Relaxed structures: Im-3m Cr(110) on Im-3m W(100)

5 cells of Cr(110) on 6 of W(100), with [1-1-2] along [02-1]; the film is strained by +1.6% and −4.2% in the plane and +1.5% along its normal. The learned potential PET-MAD placed the film on the substrate, for up to three pairs of terminations. DFT then relaxed up to 6 Å on each side of the interface, with the rest of the substrate held and the rest of the film rigid, and the same atoms of each slab alone.

The interface (Cr60W48), relaxed in r2SCAN+rVV10:
108
Lattice="3.1589 6.3177 0 -6.3177 6.3177 0 0 0 38.4" pbc="T T F"
W -1.573 1.579 7.36
W -4.732 4.738 7.36
W -1.573 4.738 7.36
W 1.586 4.738 7.36
W -4.732 7.897 7.36
W -1.573 7.897 7.36
W -3.156 3.159 8.755
W 0.002 3.159 8.755
W -6.315 6.318 8.755
W -3.156 6.318 8.755
W 0.002 6.318 8.755
W -3.156 9.477 8.755
W -1.579 1.58 10.406
W -4.738 4.738 10.406
W -1.579 4.738 10.406
W 1.58 4.738 10.406
W -4.738 7.897 10.406
W -1.579 7.897 10.406
W 0 0 11.95
W -3.159 3.159 11.95
W 0 3.159 11.95
W -3.159 6.318 11.95
W 0 6.318 11.95
W -3.159 9.477 11.95
W -4.738 4.746 13.545
W -1.579 4.739 13.548
W 1.579 4.732 13.545
W -4.738 7.898 13.548
W -1.577 7.903 13.546
W 1.578 7.893 13.546
W 0.003 3.148 15.098
W -3.155 3.173 15.104
W -3.162 6.331 15.097
W -0.004 6.306 15.104
W 3.146 6.319 15.124
W -3.146 9.478 15.125
W -1.591 1.59 16.705
W -1.58 4.74 16.721
W 1.562 4.699 16.693
W -4.722 4.781 16.692
W -4.739 7.899 16.727
W -1.568 7.89 16.703
W -0.061 3.049 18.222
W 0.048 6.289 18.231
W -3.098 6.43 18.22
W -0.053 9.512 18.233
W 2.924 6.207 18.306
W -2.922 9.591 18.307
Cr -1.585 4.736 20.175
Cr -1.832 2.101 20.261
Cr -1.338 7.37 20.259
Cr 0.366 0.99 20.515
Cr -3.859 5.938 20.544
Cr 1.034 5.983 20.514
Cr -3.539 8.48 20.509
Cr -1.046 9.803 20.515
Cr 0.687 3.53 20.551
Cr -3.166 11.052 20.583
Cr -0.651 2.856 22.503
Cr -2.831 4.085 22.504
Cr -0.341 5.386 22.505
Cr -2.522 6.615 22.5
Cr -0.006 7.894 22.496
Cr 1.893 4.102 22.592
Cr -5.064 5.368 22.591
Cr 2.208 6.648 22.555
Cr -4.745 7.894 22.585
Cr -2.222 9.14 22.554
Cr 0.304 0.951 24.637
Cr -1.904 2.21 24.617
Cr 0.616 3.478 24.628
Cr -1.586 4.736 24.611
Cr -3.789 5.992 24.627
Cr 0.936 6.004 24.622
Cr -1.268 7.261 24.617
Cr -3.476 8.519 24.637
Cr -0.949 9.784 24.622
Cr -3.165 11.053 24.643
Cr -0.638 2.84 26.712
Cr -2.849 4.104 26.712
Cr 1.889 4.104 26.712
Cr -5.061 5.367 26.712
Cr -0.322 5.367 26.712
Cr -2.534 6.631 26.712
Cr 2.205 6.631 26.712
Cr -4.745 7.894 26.712
Cr -0.007 7.894 26.712
Cr -2.218 9.158 26.712
Cr 0.309 0.945 28.829
Cr -1.902 2.208 28.829
Cr 0.625 3.472 28.829
Cr -1.586 4.735 28.829
Cr -3.797 5.999 28.829
Cr 0.941 5.999 28.829
Cr -1.27 7.262 28.829
Cr -3.481 8.526 28.829
Cr -0.954 9.79 28.829
Cr -3.165 11.053 28.829
Cr -0.638 2.84 30.947
Cr -2.849 4.104 30.947
Cr 1.889 4.104 30.947
Cr -5.061 5.367 30.947
Cr -0.322 5.367 30.947
Cr -2.534 6.631 30.947
Cr 2.205 6.631 30.947
Cr -4.745 7.894 30.947
Cr -0.007 7.894 30.947
Cr -2.218 9.158 30.947

The strained slab of Im-3m Cr(110) alone (Cr60), relaxed in r2SCAN+rVV10:
60
Lattice="3.1589 6.3177 0 -6.3177 6.3177 0 0 0 24" pbc="T T F"
Cr 0.308 0.947 6.768
Cr -1.903 2.21 6.768
Cr 0.624 3.474 6.768
Cr -1.587 4.737 6.768
Cr -3.799 6.001 6.768
Cr 0.94 6.001 6.768
Cr -1.272 7.264 6.768
Cr -3.483 8.528 6.768
Cr -0.956 9.791 6.768
Cr -3.167 11.055 6.768
Cr -0.64 2.842 8.863
Cr -2.851 4.106 8.863
Cr 1.887 4.106 8.863
Cr -5.062 5.369 8.863
Cr -0.324 5.369 8.863
Cr -2.535 6.633 8.863
Cr 2.203 6.633 8.863
Cr -4.746 7.896 8.863
Cr -0.008 7.896 8.863
Cr -2.219 9.16 8.863
Cr 0.308 0.947 10.959
Cr -1.903 2.21 10.959
Cr 0.624 3.474 10.959
Cr -1.587 4.737 10.959
Cr -3.799 6.001 10.959
Cr 0.94 6.001 10.959
Cr -1.272 7.265 10.959
Cr -3.483 8.528 10.959
Cr -0.956 9.792 10.959
Cr -3.167 11.055 10.959
Cr -0.64 2.842 13.059
Cr -2.851 4.106 13.059
Cr 1.887 4.106 13.059
Cr -5.062 5.369 13.059
Cr -0.324 5.369 13.059
Cr -2.535 6.633 13.059
Cr 2.203 6.633 13.059
Cr -4.746 7.896 13.059
Cr -0.008 7.896 13.059
Cr -2.219 9.16 13.059
Cr 0.308 0.947 15.176
Cr -1.903 2.21 15.176
Cr 0.624 3.474 15.176
Cr -1.587 4.737 15.176
Cr -3.799 6.001 15.176
Cr 0.94 6.001 15.176
Cr -1.271 7.265 15.176
Cr -3.483 8.528 15.176
Cr -0.956 9.792 15.176
Cr -3.167 11.055 15.176
Cr -0.64 2.842 17.294
Cr -2.851 4.106 17.294
Cr 1.887 4.106 17.294
Cr -5.062 5.369 17.294
Cr -0.324 5.369 17.294
Cr -2.535 6.633 17.294
Cr 2.203 6.633 17.294
Cr -4.746 7.896 17.294
Cr -0.008 7.896 17.294
Cr -2.219 9.16 17.294
